Relaxed structures from a DFT study of Al (Fm-3m); under a constant hydrostatic pressure of 4 GPa, in tension along [100]

They can include metastable forms, forms that only their symmetry keeps from distorting, and reference structures, such as a clean host or a free molecule. Many lattices were held, and may come from another functional.

The crystal (Al), relaxed in r2SCAN with its tensile strain held at 1% and its other strains free, under a hydrostatic pressure of 4 GPa:
{"group": "I4/mmm", "cell": {"a": 2.775, "c": 3.976}, "sites": [["Al", "2a", 0, 0, 0]]}

The crystal (Al), relaxed in r2SCAN with its tensile strain held at 2.5% and its other strains free, under a hydrostatic pressure of 4 GPa:
{"group": "I4/mmm", "cell": {"a": 2.763, "c": 4.035}, "sites": [["Al", "2a", 0, 0, 0]]}

The crystal (Al), relaxed in r2SCAN with its tensile strain held at 5% and its other strains free, under a hydrostatic pressure of 4 GPa:
{"group": "I4/mmm", "cell": {"a": 2.745, "c": 4.133}, "sites": [["Al", "2a", 0, 0, 0]]}

The crystal (Al), relaxed in r2SCAN with its tensile strain held at 7.5% and its other strains free, under a hydrostatic pressure of 4 GPa:
{"group": "I4/mmm", "cell": {"a": 2.73, "c": 4.231}, "sites": [["Al", "2a", 0, 0, 0]]}

The crystal (Al), relaxed in r2SCAN with its tensile strain held at 10% and its other strains free, under a hydrostatic pressure of 4 GPa:
{"group": "I4/mmm", "cell": {"a": 2.717, "c": 4.33}, "sites": [["Al", "2a", 0, 0, 0]]}

The crystal (Al), relaxed in r2SCAN with its tensile strain held at 12.5% and its other strains free, under a hydrostatic pressure of 4 GPa:
{"group": "I4/mmm", "cell": {"a": 2.706, "c": 4.428}, "sites": [["Al", "2a", 0, 0, 0]]}

The crystal (Al), relaxed in r2SCAN with its tensile strain held at 15% and its other strains free, under a hydrostatic pressure of 4 GPa:
{"group": "I4/mmm", "cell": {"a": 2.696, "c": 4.527}, "sites": [["Al", "2a", 0, 0, 0]]}

The crystal (Al), relaxed in r2SCAN with its tensile strain held at 17.5% and its other strains free, under a hydrostatic pressure of 4 GPa:
{"group": "I4/mmm", "cell": {"a": 2.687, "c": 4.625}, "sites": [["Al", "2a", 0, 0, 0]]}

The crystal (Al), relaxed in r2SCAN with its tensile strain held at 20% and its other strains free, under a hydrostatic pressure of 4 GPa:
{"group": "I4/mmm", "cell": {"a": 2.679, "c": 4.724}, "sites": [["Al", "2a", 0, 0, 0]]}

The crystal (Al), relaxed in r2SCAN with its tensile strain held at 22.5% and its other strains free, under a hydrostatic pressure of 4 GPa:
{"group": "I4/mmm", "cell": {"a": 2.674, "c": 4.822}, "sites": [["Al", "2a", 0, 0, 0]]}

The crystal (Al), relaxed in r2SCAN with its tensile strain held at 25% and its other strains free, under a hydrostatic pressure of 4 GPa:
{"group": "I4/mmm", "cell": {"a": 2.669, "c": 4.92}, "sites": [["Al", "2a", 0, 0, 0]]}

The crystal (Al), relaxed in r2SCAN with its tensile strain held at 27.5% and its other strains free, under a hydrostatic pressure of 4 GPa:
{"group": "I4/mmm", "cell": {"a": 2.664, "c": 5.019}, "sites": [["Al", "2a", 0, 0, 0]]}

The crystal (Al), relaxed in r2SCAN with its tensile strain held at 30% and its other strains free, under a hydrostatic pressure of 4 GPa:
{"group": "I4/mmm", "cell": {"a": 2.658, "c": 5.117}, "sites": [["Al", "2a", 0, 0, 0]]}

The crystal (Al), relaxed in r2SCAN with its tensile strain held at 32.5% and its other strains free, under a hydrostatic pressure of 4 GPa:
{"group": "I4/mmm", "cell": {"a": 2.654, "c": 5.216}, "sites": [["Al", "2a", 0, 0, 0]]}

The crystal (Al), relaxed in r2SCAN with its tensile strain held at 37.5% and its other strains free, under a hydrostatic pressure of 4 GPa:
{"group": "I4/mmm", "cell": {"a": 2.646, "c": 5.412}, "sites": [["Al", "2a", 0, 0, 0]]}

The crystal (Al), relaxed in r2SCAN with its tensile strain held at 40% and its other strains free, under a hydrostatic pressure of 4 GPa:
{"group": "I4/mmm", "cell": {"a": 2.643, "c": 5.511}, "sites": [["Al", "2a", 0, 0, 0]]}

The crystal (Al), relaxed in r2SCAN with its tensile strain held at 35% and its other strains free, under a hydrostatic pressure of 4 GPa:
{"group": "I4/mmm", "cell": {"a": 2.65, "c": 5.314}, "sites": [["Al", "2a", 0, 0, 0]]}

The crystal (Al), relaxed in PBEsol with its tensile strain held at 1% and its other strains free, under a hydrostatic pressure of 4 GPa:
{"group": "I4/mmm", "cell": {"a": 2.789, "c": 3.997}, "sites": [["Al", "2a", 0, 0, 0]]}

The crystal (Al), relaxed in PBEsol with its tensile strain held at 2.5% and its other strains free, under a hydrostatic pressure of 4 GPa:
{"group": "I4/mmm", "cell": {"a": 2.776, "c": 4.056}, "sites": [["Al", "2a", 0, 0, 0]]}

The crystal (Al), relaxed in PBEsol with its tensile strain held at 5% and its other strains free, under a hydrostatic pressure of 4 GPa:
{"group": "I4/mmm", "cell": {"a": 2.757, "c": 4.155}, "sites": [["Al", "2a", 0, 0, 0]]}

The crystal (Al), relaxed in PBEsol with its tensile strain held at 7.5% and its other strains free, under a hydrostatic pressure of 4 GPa:
{"group": "I4/mmm", "cell": {"a": 2.74, "c": 4.254}, "sites": [["Al", "2a", 0, 0, 0]]}

The crystal (Al), relaxed in PBEsol with its tensile strain held at 10% and its other strains free, under a hydrostatic pressure of 4 GPa:
{"group": "I4/mmm", "cell": {"a": 2.726, "c": 4.353}, "sites": [["Al", "2a", 0, 0, 0]]}

The crystal (Al), relaxed in PBEsol with its tensile strain held at 12.5% and its other strains free, under a hydrostatic pressure of 4 GPa:
{"group": "I4/mmm", "cell": {"a": 2.714, "c": 4.452}, "sites": [["Al", "2a", 0, 0, 0]]}

The crystal (Al), relaxed in PBEsol with its tensile strain held at 15% and its other strains free, under a hydrostatic pressure of 4 GPa:
{"group": "I4/mmm", "cell": {"a": 2.704, "c": 4.551}, "sites": [["Al", "2a", 0, 0, 0]]}

The crystal (Al), relaxed in PBEsol with its tensile strain held at 17.5% and its other strains free, under a hydrostatic pressure of 4 GPa:
{"group": "I4/mmm", "cell": {"a": 2.694, "c": 4.65}, "sites": [["Al", "2a", 0, 0, 0]]}

The crystal (Al), relaxed in PBEsol with its tensile strain held at 20% and its other strains free, under a hydrostatic pressure of 4 GPa:
{"group": "I4/mmm", "cell": {"a": 2.686, "c": 4.749}, "sites": [["Al", "2a", 0, 0, 0]]}

The crystal (Al), relaxed in PBEsol with its tensile strain held at 22.5% and its other strains free, under a hydrostatic pressure of 4 GPa:
{"group": "I4/mmm", "cell": {"a": 2.68, "c": 4.848}, "sites": [["Al", "2a", 0, 0, 0]]}

The crystal (Al), relaxed in PBEsol with its tensile strain held at 25% and its other strains free, under a hydrostatic pressure of 4 GPa:
{"group": "I4/mmm", "cell": {"a": 2.675, "c": 4.947}, "sites": [["Al", "2a", 0, 0, 0]]}

The crystal (Al), relaxed in PBEsol with its tensile strain held at 27.5% and its other strains free, under a hydrostatic pressure of 4 GPa:
{"group": "I4/mmm", "cell": {"a": 2.669, "c": 5.046}, "sites": [["Al", "2a", 0, 0, 0]]}

The crystal (Al), relaxed in PBEsol with its tensile strain held at 30% and its other strains free, under a hydrostatic pressure of 4 GPa:
{"group": "I4/mmm", "cell": {"a": 2.664, "c": 5.145}, "sites": [["Al", "2a", 0, 0, 0]]}

The crystal (Al), relaxed in PBEsol with its tensile strain held at 32.5% and its other strains free, under a hydrostatic pressure of 4 GPa:
{"group": "I4/mmm", "cell": {"a": 2.659, "c": 5.244}, "sites": [["Al", "2a", 0, 0, 0]]}

The crystal (Al), relaxed in PBEsol with its tensile strain held at 35% and its other strains free, under a hydrostatic pressure of 4 GPa:
{"group": "I4/mmm", "cell": {"a": 2.654, "c": 5.343}, "sites": [["Al", "2a", 0, 0, 0]]}

The crystal (Al), relaxed in PBEsol with its tensile strain held at 37.5% and its other strains free, under a hydrostatic pressure of 4 GPa:
{"group": "I4/mmm", "cell": {"a": 2.65, "c": 5.442}, "sites": [["Al", "2a", 0, 0, 0]]}

The crystal (Al), relaxed in PBEsol with its tensile strain held at 42.5% and its other strains free, under a hydrostatic pressure of 4 GPa:
{"group": "I4/mmm", "cell": {"a": 2.641, "c": 5.639}, "sites": [["Al", "2a", 0, 0, 0]]}

The crystal (Al), relaxed in PBEsol with its tensile strain held at 45% and its other strains free, under a hydrostatic pressure of 4 GPa:
{"group": "I4/mmm", "cell": {"a": 2.637, "c": 5.738}, "sites": [["Al", "2a", 0, 0, 0]]}

The crystal (Al), relaxed in PBEsol with its tensile strain held at 47.5% and its other strains free, under a hydrostatic pressure of 4 GPa:
{"group": "I4/mmm", "cell": {"a": 2.633, "c": 5.837}, "sites": [["Al", "2a", 0, 0, 0]]}

The crystal (Al), relaxed in PBEsol with its tensile strain held at 40% and its other strains free, under a hydrostatic pressure of 4 GPa:
{"group": "I4/mmm", "cell": {"a": 2.645, "c": 5.541}, "sites": [["Al", "2a", 0, 0, 0]]}

The crystal (Al), relaxed in RPBE with its tensile strain held at 1% and its other strains free, under a hydrostatic pressure of 4 GPa:
{"group": "I4/mmm", "cell": {"a": 2.818, "c": 4.039}, "sites": [["Al", "2a", 0, 0, 0]]}

The crystal (Al), relaxed in RPBE with its tensile strain held at 2.5% and its other strains free, under a hydrostatic pressure of 4 GPa:
{"group": "I4/mmm", "cell": {"a": 2.805, "c": 4.099}, "sites": [["Al", "2a", 0, 0, 0]]}

The crystal (Al), relaxed in RPBE with its tensile strain held at 5% and its other strains free, under a hydrostatic pressure of 4 GPa:
{"group": "I4/mmm", "cell": {"a": 2.785, "c": 4.199}, "sites": [["Al", "2a", 0, 0, 0]]}

The crystal (Al), relaxed in RPBE with its tensile strain held at 7.5% and its other strains free, under a hydrostatic pressure of 4 GPa:
{"group": "I4/mmm", "cell": {"a": 2.768, "c": 4.299}, "sites": [["Al", "2a", 0, 0, 0]]}

The crystal (Al), relaxed in RPBE with its tensile strain held at 10% and its other strains free, under a hydrostatic pressure of 4 GPa:
{"group": "I4/mmm", "cell": {"a": 2.754, "c": 4.399}, "sites": [["Al", "2a", 0, 0, 0]]}

The crystal (Al), relaxed in RPBE with its tensile strain held at 12.5% and its other strains free, under a hydrostatic pressure of 4 GPa:
{"group": "I4/mmm", "cell": {"a": 2.742, "c": 4.498}, "sites": [["Al", "2a", 0, 0, 0]]}

The crystal (Al), relaxed in RPBE with its tensile strain held at 15% and its other strains free, under a hydrostatic pressure of 4 GPa:
{"group": "I4/mmm", "cell": {"a": 2.732, "c": 4.598}, "sites": [["Al", "2a", 0, 0, 0]]}

The crystal (Al), relaxed in RPBE with its tensile strain held at 17.5% and its other strains free, under a hydrostatic pressure of 4 GPa:
{"group": "I4/mmm", "cell": {"a": 2.721, "c": 4.698}, "sites": [["Al", "2a", 0, 0, 0]]}

The crystal (Al), relaxed in RPBE with its tensile strain held at 20% and its other strains free, under a hydrostatic pressure of 4 GPa:
{"group": "I4/mmm", "cell": {"a": 2.713, "c": 4.798}, "sites": [["Al", "2a", 0, 0, 0]]}

The crystal (Al), relaxed in RPBE with its tensile strain held at 22.5% and its other strains free, under a hydrostatic pressure of 4 GPa:
{"group": "I4/mmm", "cell": {"a": 2.707, "c": 4.898}, "sites": [["Al", "2a", 0, 0, 0]]}

The crystal (Al), relaxed in RPBE with its tensile strain held at 25% and its other strains free, under a hydrostatic pressure of 4 GPa:
{"group": "I4/mmm", "cell": {"a": 2.702, "c": 4.998}, "sites": [["Al", "2a", 0, 0, 0]]}

The crystal (Al), relaxed in RPBE with its tensile strain held at 27.5% and its other strains free, under a hydrostatic pressure of 4 GPa:
{"group": "I4/mmm", "cell": {"a": 2.696, "c": 5.098}, "sites": [["Al", "2a", 0, 0, 0]]}

The crystal (Al), relaxed in RPBE with its tensile strain held at 30% and its other strains free, under a hydrostatic pressure of 4 GPa:
{"group": "I4/mmm", "cell": {"a": 2.691, "c": 5.198}, "sites": [["Al", "2a", 0, 0, 0]]}

The crystal (Al), relaxed in RPBE with its tensile strain held at 32.5% and its other strains free, under a hydrostatic pressure of 4 GPa:
{"group": "I4/mmm", "cell": {"a": 2.686, "c": 5.298}, "sites": [["Al", "2a", 0, 0, 0]]}

The crystal (Al), relaxed in RPBE with its tensile strain held at 35% and its other strains free, under a hydrostatic pressure of 4 GPa:
{"group": "I4/mmm", "cell": {"a": 2.681, "c": 5.398}, "sites": [["Al", "2a", 0, 0, 0]]}

The crystal (Al), relaxed in RPBE with its tensile strain held at 40% and its other strains free, under a hydrostatic pressure of 4 GPa:
{"group": "I4/mmm", "cell": {"a": 2.673, "c": 5.598}, "sites": [["Al", "2a", 0, 0, 0]]}

The crystal (Al), relaxed in RPBE with its tensile strain held at 42.5% and its other strains free, under a hydrostatic pressure of 4 GPa:
{"group": "I4/mmm", "cell": {"a": 2.668, "c": 5.698}, "sites": [["Al", "2a", 0, 0, 0]]}

The crystal (Al), relaxed in RPBE with its tensile strain held at 45% and its other strains free, under a hydrostatic pressure of 4 GPa:
{"group": "I4/mmm", "cell": {"a": 2.664, "c": 5.798}, "sites": [["Al", "2a", 0, 0, 0]]}

The crystal (Al), relaxed in RPBE with its tensile strain held at 37.5% and its other strains free, under a hydrostatic pressure of 4 GPa:
{"group": "I4/mmm", "cell": {"a": 2.677, "c": 5.498}, "sites": [["Al", "2a", 0, 0, 0]]}
